Relaxed structures from a DFT study of Hg on In's site in In2O3 (Ia-3)

They can include metastable forms and reference structures, such as a clean host or a free molecule. Learned potentials proposed many of the starting structures, and made any amorphous part.

A periodic cell (HgIn63O96, charge +1), relaxed in HSE06:
160
Lattice="-10.1395 0 10.1395 -10.1395 0 -10.1395 0 -10.1395 -10.1395" pbc="T T T"
In -10.476 -10.126 -17.739
O -8.945 -9.032 -16.755
O -11.705 -8.937 -16.316
In -10.14 -7.604 -15.535
In -7.596 -9.814 -15.194
O -13.648 -8.919 -14.086
O -9.012 -8.579 -14.006
O -11.268 -6.629 -14.006
O -6.258 -9.092 -13.579
In -14.87 -10.136 -12.668
In -12.684 -7.596 -12.664
In -7.596 -7.613 -12.664
In -10.487 -5.069 -12.674
O -11.322 -9.013 -11.707
O -8.958 -6.195 -11.707
O -14.085 -8.576 -11.327
O -3.949 -8.528 -11.328
O -6.195 -6.633 -11.327
O -11.296 -3.513 -11.325
O -8.557 -8.953 -11.248
O -11.723 -6.256 -11.248
In -10.14 -7.604 -10.485
In -12.668 -9.798 -10.142
In -2.501 -9.752 -10.142
In -7.612 -5.411 -10.142
In -12.655 -4.737 -10.126
In -15.221 -7.62 -9.794
In -5.059 -7.589 -9.794
In -10.156 -2.518 -9.802
O -16.781 -8.957 -9.005
O -6.616 -8.984 -9.011
O -11.255 -8.57 -8.95
O -3.499 -6.252 -9.004
O -13.665 -6.225 -9.01
O -8.609 -3.877 -9.038
O -14.147 -3.482 -8.958
O -11.715 -1.188 -9.004
O -1.106 -8.562 -8.937
O -9.025 -6.639 -8.95
O -14.016 -9.013 -8.574
O -3.86 -9.003 -8.566
O -16.42 -6.206 -8.566
O -6.265 -6.196 -8.574
O -11.379 -3.944 -8.567
O -8.954 -1.113 -8.581
In -5.372 -10.08 -7.561
In -17.753 -7.623 -7.589
In -12.673 -7.607 -7.608
In -7.607 -7.602 -7.608
In -2.527 -7.586 -7.589
In -14.909 -5.129 -7.561
In -9.805 -5.069 -7.611
In -4.724 -5.066 -7.603
In -12.64 -2.502 -7.565
In -7.614 -2.535 -7.615
O -6.271 -3.957 -6.656
O -8.939 -9.027 -6.65
O -11.341 -6.181 -6.65
O -1.196 -6.176 -6.616
O -16.412 -3.958 -6.629
O -14.008 -1.111 -6.629
O -6.184 -8.555 -6.254
O -14.096 -6.653 -6.253
O -9.037 -3.499 -6.283
O -11.698 -8.943 -6.197
O -16.326 -8.583 -6.233
O -3.954 -6.625 -6.233
O -18.715 -6.272 -6.176
O -8.582 -6.266 -6.197
O -13.653 -3.883 -6.243
O -3.5 -3.87 -6.191
O -11.245 -1.545 -6.244
O -6.64 -1.199 -6.191
In -10.14 -7.604 -5.419
In -15.21 -2.535 -5.417
In -5.07 -2.535 -5.427
In -7.603 -9.794 -5.079
In -12.677 -5.415 -5.079
In -2.544 -5.395 -5.054
In -7.61 -4.729 -5.094
In -17.753 -4.746 -5.047
In -12.667 -0.323 -5.047
In -15.205 -7.626 -4.704
In -5.075 -7.583 -4.704
In -10.144 -2.542 -4.726
O -13.629 -8.938 -3.964
O -6.651 -6.271 -3.964
O -11.735 -3.867 -3.97
O -9.021 -8.579 -3.891
O -11.26 -6.63 -3.891
O -16.772 -6.29 -3.947
O -1.579 -3.86 -3.929
O -16.323 -3.515 -3.884
O -6.198 -3.499 -3.902
O -14.097 -1.555 -3.884
O -3.943 -1.57 -3.902
O -8.563 -1.209 -3.929
O -6.261 -9.03 -3.511
O -14.019 -6.179 -3.511
O -19.089 -3.957 -3.495
O -8.979 -3.978 -3.545
O -11.331 -1.113 -3.495
O -3.884 -6.116 -3.439
In -9.785 -10.131 -2.544
In -12.67 -7.589 -2.538
In -7.611 -7.62 -2.538
In -15.55 -5.073 -2.529
In -10.495 -5.078 -2.544
In -5.488 -5.066 -2.528
In -7.637 -2.596 -2.543
In -17.741 -2.536 -2.535
In -12.679 -2.533 -2.534
In -2.504 -2.473 -2.543
In -9.794 0 -2.535
In -4.653 -0.003 -2.528
O -11.307 -8.987 -1.583
O -8.973 -6.222 -1.582
O -14.015 -3.95 -1.566
O -16.404 -1.119 -1.566
O -3.997 -3.798 -1.458
O -6.145 -1.27 -1.458
O -6.191 -6.68 -1.188
O -6.806 -4.003 -1.227
O -11.239 -3.494 -1.208
O -19.18 -1.575 -1.207
O -8.984 -1.557 -1.185
O -3.335 -1.066 -1.227
O -8.563 -8.961 -1.116
O -11.717 -6.248 -1.117
O -16.777 -3.878 -1.117
O -13.642 -1.191 -1.116
In -10.14 -7.604 -0.353
In -15.21 -2.535 -0.343
Hg -5.071 -2.535 -0.207
In -7.64 -5.457 -0.002
In -12.673 -4.719 -0.001
In -17.746 -0.35 -0.001
In -7.625 -0.333 0.013
In -10.124 -2.551 0.337
O -8.566 -3.881 1.135
O -11.671 -1.192 1.101
O -9.035 -6.647 1.202
O -14.088 -3.497 1.191
O -16.332 -1.572 1.191
O -6.133 -1.589 1.181
O -11.326 -3.956 1.558
O -8.901 -1.125 1.573
In -9.805 -5.083 2.54
In -12.666 -2.534 2.524
In -15.556 -0.004 2.537
In -10.475 0 2.529
In -7.64 -2.567 2.574
O -14.009 -1.112 3.484
O -9.036 -3.525 3.896
O -11.243 -1.57 3.856
O -6.627 -1.187 3.896
In -12.67 -0.34 5.046
In -10.136 -2.528 5.414
O -8.546 -1.202 6.169
O -11.302 -1.092 6.594

A periodic cell (HgIn63O96, net moment 1 μB), relaxed in HSE06:
160
Lattice="-10.1395 0 10.1395 -10.1395 0 -10.1395 0 -10.1395 -10.1395" pbc="T T T"
O -8.95 -9.021 -16.777
O -11.71 -8.943 -16.322
In -10.14 -7.605 -15.554
In -7.609 -9.798 -15.211
O -13.649 -8.948 -14.087
O -9.026 -8.573 -14.017
O -11.254 -6.636 -14.017
O -6.265 -9.024 -13.644
In -12.674 -7.601 -12.675
In -7.607 -7.608 -12.675
In -10.484 -5.07 -12.675
In -14.884 -10.108 -12.648
O -11.337 -9.024 -11.71
O -8.944 -6.185 -11.71
O -8.576 -8.947 -11.259
O -14.095 -8.563 -11.327
O -3.955 -8.576 -11.321
O -6.186 -6.647 -11.327
O -11.704 -6.263 -11.259
O -11.251 -3.499 -11.345
In -10.14 -7.605 -10.485
In -12.675 -9.793 -10.139
In -2.541 -9.802 -10.132
In -7.605 -5.416 -10.139
In -12.675 -4.724 -10.147
In -15.207 -7.592 -9.783
In -5.074 -7.617 -9.783
In -10.141 -2.539 -9.793
O -16.775 -8.934 -9.022
O -6.645 -8.941 -9.029
O -11.258 -8.576 -8.953
O -9.023 -6.634 -8.952
O -13.636 -6.268 -9.029
O -3.506 -6.275 -9.021
O -8.561 -3.872 -9.027
O -14.09 -3.497 -8.972
O -11.711 -1.198 -9.014
O -1.122 -8.575 -8.942
O -14.019 -9.028 -8.576
O -6.262 -6.182 -8.576
O -11.314 -3.962 -8.6
O -8.947 -1.113 -8.569
O -3.883 -9.049 -8.55
O -16.398 -6.16 -8.55
In -15.553 -10.138 -7.602
In -10.487 -10.137 -7.609
In -17.739 -7.6 -7.6
In -12.675 -7.613 -7.605
In -7.606 -7.597 -7.605
In -2.541 -7.609 -7.6
In -14.83 -5.061 -7.596
In -9.794 -5.072 -7.609
In -4.728 -5.072 -7.602
In -12.667 -2.554 -7.607
In -7.605 -2.535 -7.604
In -10.485 0 -7.603
O -8.967 -8.995 -6.648
O -11.313 -6.215 -6.648
O -1.191 -6.189 -6.638
O -6.264 -3.953 -6.637
O -16.384 -3.933 -6.6
O -14.037 -1.138 -6.599
O -16.332 -8.578 -6.261
O -6.187 -8.536 -6.259
O -14.093 -6.673 -6.258
O -3.949 -6.631 -6.261
O -13.499 -3.982 -6.3
O -9.031 -3.499 -6.268
O -11.262 -1.556 -6.259
O -11.714 -8.957 -6.186
O -18.71 -6.267 -6.182
O -8.567 -6.252 -6.186
O -3.503 -3.875 -6.185
O -6.637 -1.195 -6.185
In -10.14 -7.605 -5.422
In -5.071 -2.535 -5.415
Hg -15.21 -2.534 -5.31
In -7.626 -9.773 -5.076
In -12.654 -5.436 -5.076
In -2.532 -5.412 -5.071
In -17.757 -4.737 -5.063
In -7.606 -4.722 -5.071
In -12.663 -0.333 -5.063
In -15.207 -7.613 -4.724
In -5.074 -7.596 -4.724
In -10.148 -2.541 -4.728
O -1.556 -3.875 -3.962
O -8.585 -1.195 -3.962
O -13.641 -8.952 -3.944
O -9.03 -8.568 -3.874
O -11.251 -6.642 -3.874
O -16.771 -6.262 -3.948
O -6.64 -6.257 -3.944
O -11.709 -3.878 -3.939
O -6.189 -3.501 -3.88
O -3.953 -1.569 -3.879
O -16.347 -3.53 -3.831
O -14.073 -1.54 -3.83
O -6.272 -9.016 -3.499
O -14.009 -6.193 -3.499
O -3.876 -6.185 -3.504
O -19.077 -3.953 -3.498
O -8.949 -3.956 -3.507
O -11.343 -1.117 -3.497
In -9.8 -10.134 -2.534
In -12.673 -7.611 -2.529
In -7.608 -7.598 -2.529
In -15.536 -5.101 -2.508
In -10.481 -5.075 -2.534
In -5.417 -5.068 -2.535
In -17.768 -2.525 -2.506
In -12.652 -2.545 -2.506
In -7.609 -2.535 -2.542
In -2.532 -2.535 -2.542
In -9.797 0 -2.536
In -4.725 -0.002 -2.535
O -11.335 -9.027 -1.558
O -8.946 -6.183 -1.558
O -14.011 -3.957 -1.558
O -3.874 -3.955 -1.582
O -16.409 -1.113 -1.558
O -6.267 -1.115 -1.582
O -6.186 -6.634 -1.182
O -11.247 -3.514 -1.181
O -19.173 -1.556 -1.181
O -9.029 -1.571 -1.205
O -8.575 -8.943 -1.112
O -11.705 -6.267 -1.112
O -16.773 -3.879 -1.119
O -6.64 -3.876 -1.123
O -13.647 -1.191 -1.119
O -3.5 -1.194 -1.122
In -5.071 -2.535 -0.356
In -10.14 -7.605 -0.337
In -15.21 -2.535 -0.341
In -7.6 -5.407 0.007
In -12.672 -4.735 0.011
In -17.748 -0.335 0.011
In -7.606 -0.347 -0.008
In -10.14 -2.531 0.347
O -8.57 -3.872 1.125
O -11.72 -1.198 1.113
O -9.02 -6.635 1.198
O -14.096 -3.509 1.195
O -16.325 -1.561 1.195
O -6.191 -1.573 1.168
O -8.967 -1.108 1.539
O -11.334 -3.957 1.57
In -9.796 -5.07 2.536
In -12.676 -2.535 2.536
In -7.613 -2.516 2.533
In -5.451 -0.008 2.543
O -14.017 -1.117 3.503
O -6.781 -1.088 3.839
O -9.019 -3.514 3.881
O -11.249 -1.571 3.871
In -12.675 -0.347 5.069
In -10.132 -2.529 5.411
O -8.571 -1.192 6.2
O -11.332 -1.114 6.632

A periodic cell (HgIn63O96, charge -1), relaxed in HSE06:
160
Lattice="-10.1395 0 10.1395 -10.1395 0 -10.1395 0 -10.1395 -10.1395" pbc="T T T"
O -8.936 -9.023 -16.775
O -11.697 -8.942 -16.323
In -10.138 -7.605 -15.555
In -7.606 -9.794 -15.21
O -13.642 -8.944 -14.095
O -9.027 -8.571 -14.019
O -11.257 -6.634 -14.017
O -6.267 -9.022 -13.651
In -4.726 -10.138 -12.678
In -12.678 -7.605 -12.678
In -7.603 -7.608 -12.671
In -10.485 -5.07 -12.674
O -11.342 -9.025 -11.711
O -8.946 -6.185 -11.708
O -3.96 -8.567 -11.371
O -8.591 -8.953 -11.273
O -14.093 -8.571 -11.331
O -6.182 -6.623 -11.346
O -11.708 -6.263 -11.258
O -11.256 -3.505 -11.332
In -10.139 -7.607 -10.487
In -12.678 -9.793 -10.139
In -2.521 -9.792 -10.148
In -7.601 -5.414 -10.138
In -12.677 -4.724 -10.137
In -15.212 -7.604 -9.794
In -5.064 -7.604 -9.806
In -10.138 -2.534 -9.793
O -6.687 -8.864 -9.128
O -16.778 -8.946 -9.025
O -11.264 -8.569 -8.952
O -9.035 -6.628 -8.951
O -13.643 -6.266 -9.027
O -3.499 -6.23 -9.027
O -8.574 -3.873 -9.025
O -11.697 -1.197 -9.026
O -1.062 -8.574 -8.943
O -14.084 -3.504 -8.944
O -3.787 -8.941 -8.651
O -14.021 -9.025 -8.573
O -16.401 -6.186 -8.573
O -6.263 -6.164 -8.581
O -11.328 -3.96 -8.572
O -8.936 -1.116 -8.573
In -17.743 -7.602 -7.605
In -12.679 -7.606 -7.605
In -7.607 -7.614 -7.622
In -2.515 -7.591 -7.619
In -14.864 -5.069 -7.602
In -9.793 -5.073 -7.603
In -4.724 -5.07 -7.607
In -12.654 -2.548 -7.59
In -7.604 -2.537 -7.604
In -10.474 0 -7.604
O -8.973 -9.025 -6.644
O -11.339 -6.19 -6.64
O -1.188 -6.179 -6.637
O -16.403 -3.976 -6.628
O -6.261 -3.953 -6.636
O -13.927 -1.198 -6.558
O -16.324 -8.574 -6.268
O -14.098 -6.651 -6.267
O -3.945 -6.635 -6.264
O -9.015 -3.506 -6.263
O -11.202 -1.565 -6.266
O -11.719 -8.947 -6.187
O -6.307 -8.455 -6.176
O -18.713 -6.266 -6.184
O -8.589 -6.254 -6.189
O -13.639 -3.909 -6.182
O -3.503 -3.873 -6.182
O -6.638 -1.193 -6.184
In -10.136 -7.609 -5.421
In -15.204 -2.535 -5.403
In -5.072 -2.535 -5.415
In -7.601 -9.793 -5.078
In -12.673 -5.424 -5.07
In -2.537 -5.415 -5.071
In -17.741 -4.725 -5.071
In -7.605 -4.732 -5.073
In -12.661 -0.347 -5.061
In -15.213 -7.605 -4.728
In -5.079 -7.598 -4.723
In -10.131 -2.538 -4.723
O -13.645 -8.945 -3.967
O -16.78 -6.27 -3.959
O -11.704 -3.877 -3.952
O -1.569 -3.876 -3.952
O -8.573 -1.192 -3.955
O -9.028 -8.57 -3.873
O -11.254 -6.639 -3.878
O -6.645 -6.248 -3.932
O -16.322 -3.516 -3.863
O -6.187 -3.5 -3.884
O -3.954 -1.569 -3.878
O -14.1 -1.573 -3.838
O -6.261 -9.025 -3.473
O -14.016 -6.183 -3.507
O -3.88 -6.183 -3.502
O -19.085 -3.954 -3.501
O -8.946 -3.954 -3.503
O -11.333 -1.118 -3.499
In -9.796 -10.138 -2.535
In -12.676 -7.604 -2.54
In -7.603 -7.608 -2.533
In -15.554 -5.07 -2.535
In -10.484 -5.07 -2.535
In -5.421 -5.07 -2.535
In -17.743 -2.531 -2.538
In -12.676 -2.535 -2.53
In -7.604 -2.531 -2.536
In -2.539 -2.534 -2.531
In -14.866 -0.001 -2.531
In -9.796 -0.001 -2.534
O -11.332 -9.02 -1.571
O -8.946 -6.185 -1.567
O -14.016 -3.956 -1.562
O -3.879 -3.956 -1.567
O -16.406 -1.117 -1.558
O -6.261 -1.114 -1.597
O -6.187 -6.64 -1.186
O -11.254 -3.5 -1.191
O -19.167 -1.568 -1.19
O -9.028 -1.569 -1.197
O -8.573 -8.947 -1.114
O -11.704 -6.262 -1.118
O -16.779 -3.869 -1.11
O -6.645 -3.891 -1.138
O -13.645 -1.194 -1.103
O -3.502 -1.195 -1.113
In -10.131 -7.601 -0.346
In -15.212 -2.534 -0.342
In -5.079 -2.541 -0.347
In -7.605 -5.407 0.003
In -12.672 -4.716 0
In -17.746 -0.345 0.001
In -7.601 -0.347 0.008
In -10.136 -2.531 0.351
O -8.59 -3.885 1.12
O -6.308 -1.685 1.106
O -11.719 -1.192 1.117
O -9.016 -6.633 1.194
O -14.098 -3.487 1.198
O -16.325 -1.564 1.198
O -11.339 -3.949 1.57
O -8.973 -1.114 1.575
In -9.793 -5.066 2.533
In -12.679 -2.533 2.536
In -15.557 0 2.535
In -10.496 0 2.535
Hg -5.367 0 2.535
In -7.607 -2.525 2.553
O -14.021 -1.114 3.504
O -9.035 -3.512 3.882
O -11.263 -1.57 3.882
O -6.688 -1.276 4.059
In -12.678 -0.346 5.07
In -10.139 -2.532 5.418
O -8.592 -1.186 6.204
O -11.342 -1.114 6.641

A periodic cell (HgIn63O96, charge +1), relaxed in DD-r2SCAN (23.2% exact exchange):
160
Lattice="-10.079 0 10.079 -10.079 0 -10.079 0 -10.079 -10.079" pbc="T T T"
In -10.413 -10.066 -17.631
O -8.889 -8.982 -16.654
O -11.636 -8.881 -16.214
In -10.079 -7.559 -15.44
In -7.552 -9.756 -15.102
O -13.567 -8.863 -14.004
O -8.962 -8.527 -13.919
O -11.198 -6.591 -13.919
O -6.224 -9.042 -13.496
In -14.782 -10.075 -12.591
In -12.608 -7.551 -12.588
In -7.551 -7.567 -12.588
In -10.423 -5.039 -12.597
O -11.257 -8.963 -11.636
O -8.902 -6.155 -11.636
O -14.004 -8.525 -11.26
O -3.93 -8.479 -11.261
O -6.155 -6.594 -11.26
O -11.227 -3.493 -11.258
O -8.506 -8.896 -11.177
O -11.653 -6.222 -11.177
In -10.079 -7.559 -10.42
In -12.592 -9.741 -10.079
In -2.486 -9.695 -10.079
In -7.566 -5.377 -10.079
In -12.581 -4.71 -10.065
In -15.13 -7.574 -9.735
In -5.029 -7.544 -9.735
In -10.097 -2.504 -9.743
O -16.682 -8.901 -8.953
O -6.575 -8.928 -8.958
O -13.584 -6.19 -8.958
O -3.477 -6.217 -8.953
O -8.557 -3.851 -8.986
O -11.647 -1.184 -8.951
O -11.185 -8.519 -8.893
O -1.097 -8.511 -8.88
O -8.974 -6.599 -8.893
O -14.065 -3.461 -8.897
O -13.93 -8.962 -8.521
O -3.835 -8.953 -8.513
O -16.324 -6.165 -8.513
O -6.229 -6.156 -8.521
O -11.313 -3.924 -8.514
O -8.9 -1.104 -8.529
In -12.598 -7.562 -7.56
In -7.561 -7.556 -7.561
In -9.747 -5.039 -7.564
In -4.696 -5.036 -7.556
In -7.569 -2.52 -7.569
In -5.339 -10.02 -7.513
In -17.647 -7.578 -7.542
In -2.512 -7.541 -7.542
In -14.82 -5.099 -7.513
In -12.564 -2.489 -7.517
O -8.882 -8.976 -6.609
O -11.276 -6.142 -6.609
O -1.19 -6.137 -6.575
O -16.316 -3.936 -6.588
O -6.236 -3.936 -6.615
O -13.922 -1.103 -6.588
O -11.628 -8.889 -6.156
O -16.226 -8.532 -6.197
O -6.144 -8.502 -6.216
O -14.015 -6.616 -6.216
O -3.933 -6.586 -6.197
O -8.531 -6.23 -6.156
O -13.572 -3.859 -6.2
O -3.478 -3.845 -6.151
O -8.987 -3.478 -6.247
O -11.175 -1.535 -6.207
O -6.601 -1.194 -6.151
O -18.602 -6.237 -6.135
In -10.079 -7.559 -5.385
In -15.119 -2.52 -5.381
In -5.04 -2.52 -5.394
In -7.564 -4.701 -5.062
In -7.557 -9.736 -5.046
In -12.602 -5.383 -5.046
In -2.528 -5.362 -5.023
In -17.646 -4.719 -5.016
In -12.592 -0.32 -5.016
In -15.114 -7.582 -4.674
In -5.045 -7.536 -4.675
In -10.083 -2.526 -4.696
O -13.548 -8.884 -3.94
O -8.969 -8.527 -3.864
O -11.19 -6.591 -3.864
O -16.672 -6.255 -3.925
O -6.611 -6.234 -3.941
O -11.665 -3.842 -3.948
O -1.569 -3.836 -3.907
O -16.222 -3.494 -3.857
O -6.157 -3.476 -3.876
O -3.923 -1.563 -3.875
O -14.016 -1.546 -3.856
O -8.511 -1.203 -3.907
O -6.226 -8.978 -3.488
O -13.933 -6.14 -3.488
O -8.921 -3.956 -3.522
O -18.973 -3.936 -3.472
O -11.265 -1.103 -3.472
O -3.856 -6.076 -3.416
In -9.728 -10.071 -2.528
In -7.565 -7.573 -2.522
In -12.593 -7.545 -2.522
In -15.456 -5.043 -2.512
In -10.431 -5.047 -2.528
In -5.453 -5.033 -2.511
In -7.589 -2.577 -2.527
In -17.635 -2.521 -2.518
In -12.603 -2.518 -2.518
In -2.491 -2.462 -2.527
In -9.736 0 -2.518
In -4.628 -0.006 -2.51
O -11.242 -8.938 -1.571
O -8.916 -6.181 -1.571
O -13.929 -3.93 -1.556
O -16.309 -1.109 -1.556
O -3.972 -3.777 -1.445
O -6.108 -1.261 -1.445
O -6.15 -6.639 -1.183
O -6.766 -3.975 -1.215
O -11.168 -3.473 -1.201
O -19.069 -1.566 -1.201
O -8.931 -1.546 -1.179
O -3.314 -1.064 -1.215
O -8.512 -8.904 -1.106
O -11.646 -6.214 -1.106
O -16.677 -3.853 -1.106
O -13.56 -1.187 -1.105
In -10.079 -7.559 -0.349
In -15.119 -2.52 -0.339
Hg -5.04 -2.52 -0.2
In -7.594 -5.423 0
In -12.597 -4.692 0
In -17.641 -0.347 0
In -7.577 -0.329 0.013
In -10.062 -2.536 0.336
O -8.512 -3.855 1.128
O -11.602 -1.188 1.093
O -8.984 -6.608 1.199
O -14.006 -3.476 1.187
O -16.232 -1.563 1.187
O -6.093 -1.579 1.182
O -11.259 -3.935 1.55
O -8.846 -1.115 1.565
In -9.746 -5.052 2.526
In -12.59 -2.519 2.51
In -15.463 -0.004 2.523
In -10.411 0 2.515
In -7.595 -2.55 2.562
O -13.923 -1.103 3.464
O -11.172 -1.562 3.832
O -8.984 -3.504 3.872
O -6.587 -1.18 3.879
In -12.595 -0.338 5.017
In -10.076 -2.513 5.383
O -8.495 -1.197 6.131
O -11.238 -1.083 6.557

A periodic cell (HgIn63O96, net moment 1 μB), relaxed in DD-r2SCAN (23.2% exact exchange):
160
Lattice="-10.079 0 10.079 -10.079 0 -10.079 0 -10.079 -10.079" pbc="T T T"
O -8.894 -8.97 -16.676
O -11.64 -8.887 -16.22
In -10.08 -7.559 -15.46
In -7.564 -9.74 -15.119
O -13.568 -8.893 -14.004
O -8.975 -8.522 -13.93
O -11.184 -6.596 -13.93
O -6.23 -8.973 -13.561
In -14.796 -10.047 -12.57
In -12.598 -7.555 -12.598
In -7.561 -7.563 -12.598
In -10.42 -5.039 -12.599
O -11.271 -8.973 -11.64
O -8.888 -6.145 -11.64
O -14.013 -8.51 -11.26
O -3.934 -8.524 -11.256
O -6.146 -6.608 -11.26
O -11.181 -3.478 -11.279
O -8.525 -8.891 -11.188
O -11.634 -6.227 -11.188
In -10.08 -7.559 -10.421
In -12.599 -9.735 -10.077
In -2.526 -9.744 -10.071
In -7.56 -5.383 -10.077
In -12.599 -4.695 -10.086
In -5.044 -7.572 -9.724
In -15.116 -7.546 -9.724
In -10.08 -2.523 -9.734
O -16.675 -8.879 -8.97
O -6.605 -8.887 -8.977
O -13.554 -6.231 -8.976
O -3.485 -6.24 -8.969
O -8.51 -3.846 -8.975
O -11.641 -1.192 -8.963
O -11.188 -8.524 -8.896
O -1.112 -8.523 -8.885
O -8.972 -6.594 -8.895
O -14.009 -3.475 -8.916
O -13.933 -8.976 -8.523
O -3.857 -8.998 -8.497
O -16.302 -6.12 -8.498
O -6.227 -6.142 -8.523
O -11.249 -3.94 -8.548
O -8.891 -1.104 -8.516
In -15.459 -10.077 -7.555
In -10.422 -10.077 -7.563
In -17.633 -7.555 -7.554
In -12.598 -7.566 -7.559
In -7.561 -7.552 -7.558
In -2.526 -7.564 -7.554
In -9.737 -5.041 -7.563
In -4.7 -5.041 -7.555
In -12.593 -2.536 -7.562
In -7.559 -2.519 -7.557
In -10.421 0.001 -7.557
In -14.743 -5.03 -7.55
O -8.911 -8.944 -6.607
O -11.248 -6.174 -6.607
O -1.186 -6.149 -6.597
O -16.287 -3.912 -6.558
O -6.229 -3.932 -6.597
O -13.951 -1.128 -6.558
O -13.417 -3.955 -6.26
O -16.231 -8.527 -6.225
O -6.147 -8.486 -6.223
O -14.012 -6.632 -6.223
O -3.928 -6.592 -6.225
O -8.98 -3.478 -6.232
O -11.192 -1.546 -6.223
O -11.644 -8.901 -6.145
O -18.598 -6.232 -6.141
O -8.515 -6.218 -6.145
O -3.482 -3.85 -6.144
O -6.598 -1.19 -6.144
In -10.08 -7.559 -5.387
In -5.04 -2.52 -5.381
Hg -15.119 -2.519 -5.275
In -7.58 -9.716 -5.044
In -12.579 -5.403 -5.044
In -2.517 -5.378 -5.04
In -17.65 -4.709 -5.032
In -7.561 -4.695 -5.04
In -12.588 -0.33 -5.032
In -15.116 -7.567 -4.696
In -5.043 -7.551 -4.696
In -10.089 -2.526 -4.7
O -13.559 -8.896 -3.923
O -16.671 -6.225 -3.925
O -6.6 -6.222 -3.923
O -11.641 -3.852 -3.917
O -1.546 -3.849 -3.941
O -6.149 -3.48 -3.854
O -3.932 -1.56 -3.853
O -8.534 -1.19 -3.941
O -8.979 -8.516 -3.847
O -11.181 -6.602 -3.847
O -16.245 -3.507 -3.803
O -13.993 -1.532 -3.803
O -6.237 -8.965 -3.477
O -13.923 -6.153 -3.477
O -3.851 -6.146 -3.482
O -18.96 -3.932 -3.475
O -8.894 -3.936 -3.485
O -11.278 -1.108 -3.475
In -9.742 -10.073 -2.517
In -12.596 -7.566 -2.513
In -7.563 -7.552 -2.513
In -15.442 -5.071 -2.491
In -10.418 -5.045 -2.517
In -5.383 -5.038 -2.52
In -17.662 -2.51 -2.489
In -12.576 -2.53 -2.489
In -7.564 -2.52 -2.526
In -2.516 -2.52 -2.526
In -9.739 0 -2.52
In -4.697 -0.001 -2.52
O -3.848 -3.934 -1.572
O -6.232 -1.105 -1.573
O -11.269 -8.976 -1.548
O -8.89 -6.143 -1.548
O -13.925 -3.936 -1.548
O -16.313 -1.104 -1.548
O -6.146 -6.594 -1.177
O -11.177 -3.493 -1.175
O -8.979 -1.562 -1.2
O -19.061 -1.546 -1.174
O -8.523 -8.886 -1.101
O -11.636 -6.232 -1.101
O -16.672 -3.854 -1.108
O -6.601 -3.851 -1.113
O -13.566 -1.185 -1.108
O -3.479 -1.188 -1.113
In -5.04 -2.52 -0.354
In -10.08 -7.559 -0.333
In -15.119 -2.52 -0.336
In -7.554 -5.374 0.008
In -12.596 -4.708 0.013
In -17.642 -0.332 0.013
In -7.56 -0.344 -0.007
In -10.079 -2.516 0.345
O -8.519 -3.848 1.116
O -11.65 -1.193 1.104
O -8.968 -6.596 1.194
O -14.014 -3.488 1.191
O -16.224 -1.552 1.191
O -6.15 -1.564 1.163
O -8.91 -1.099 1.532
O -11.268 -3.936 1.562
In -9.738 -5.04 2.522
In -12.6 -2.52 2.522
In -7.566 -2.503 2.517
In -5.417 -0.01 2.529
O -13.93 -1.107 3.483
O -11.179 -1.562 3.847
O -6.743 -1.085 3.818
O -8.968 -3.494 3.856
In -12.599 -0.344 5.039
In -10.07 -2.513 5.379
O -8.518 -1.187 6.162
O -11.265 -1.104 6.594
